Relaxed surfaces of PdAgAu (Imm2)

Miller indices refer to the conventional cell with roughly a = 2.9 Å, b = 4.0 Å, c = 8.6 Å. A slab's termination, or an adsorbate's site, needn't be the most stable one. Unless it was free, the lattice is the bulk crystal's, which may come from another functional.

A (110) slab (4 Ag, 4 Au and 4 Pd atoms), relaxed in RPBE:
12
Lattice="5.0444 0 0 -2.521 4.3693 0 0 0 21.5435" pbc="T T F"
Ag -0.028 2.837 7.124
Au 2.482 1.386 7.194
Pd 2.506 4.31 7.25
Pd 0.836 1.451 9.57
Au 3.345 2.914 9.585
Ag 0.838 4.345 9.583
Au 1.683 0.036 11.958
Ag -0.81 1.491 11.961
Pd 1.696 2.94 11.974
Pd 0.054 0.064 14.293
Au 2.574 1.547 14.349
Ag 0.063 2.995 14.42

A (110) slab with OH added as an adsorbate (4 Ag, 4 Au, 1 H, 1 O and 4 Pd atoms), relaxed in RPBE with the first 6 atoms held:
14
Lattice="5.0444 0 0 -2.521 4.3693 0 0 0 21.5435" pbc="T T F"
Au 2.482 1.386 5.944
Ag -0.028 2.837 5.874
Pd 2.506 4.31 6
Pd 0.836 1.451 8.32
Au 3.345 2.914 8.335
Ag 0.838 4.345 8.333
Ag -0.794 1.486 10.698
Pd 1.686 2.972 10.716
Au -0.855 4.365 10.722
Au 2.527 1.54 12.958
Pd 4.998 0.05 13.112
Ag -0.016 2.995 13.277
O 0.07 1.186 14.889
H 4.257 1.11 15.346

A (110) slab with OH added as an adsorbate (4 Ag, 4 Au, 1 H, 1 O and 4 Pd atoms), relaxed in RPBE with the first 6 atoms held:
14
Lattice="5.0444 0 0 -2.521 4.3693 0 0 0 21.5435" pbc="T T F"
Au 2.482 1.386 5.944
Ag -0.028 2.837 5.874
Pd 2.506 4.31 6
Pd 0.836 1.451 8.32
Au 3.345 2.914 8.335
Ag 0.838 4.345 8.333
Au 1.655 0.043 10.718
Ag -0.822 1.483 10.7
Pd 1.719 2.929 10.72
Pd 0.101 0.162 13.088
Au 2.578 1.669 13.108
Ag 0.093 3.087 13.055
O 4.04 0.933 14.796
H 3.633 0.206 15.299

A (110) slab with OH added as an adsorbate (4 Ag, 4 Au, 1 H, 1 O and 4 Pd atoms), relaxed in RPBE with the first 6 atoms held:
14
Lattice="5.0444 0 0 -2.521 4.3693 0 0 0 21.5435" pbc="T T F"
Au 2.482 1.386 5.944
Ag -0.028 2.837 5.874
Pd 2.506 4.31 6
Pd 0.836 1.451 8.32
Au 3.345 2.914 8.335
Ag 0.838 4.345 8.333
Au 1.662 0.052 10.721
Ag -0.819 1.492 10.699
Pd 1.718 2.936 10.721
Pd 0.12 0.203 13.079
Au 2.592 1.714 13.108
Ag 0.091 3.092 13.063
O 3.817 0.614 14.762
H 4.195 1.295 15.346
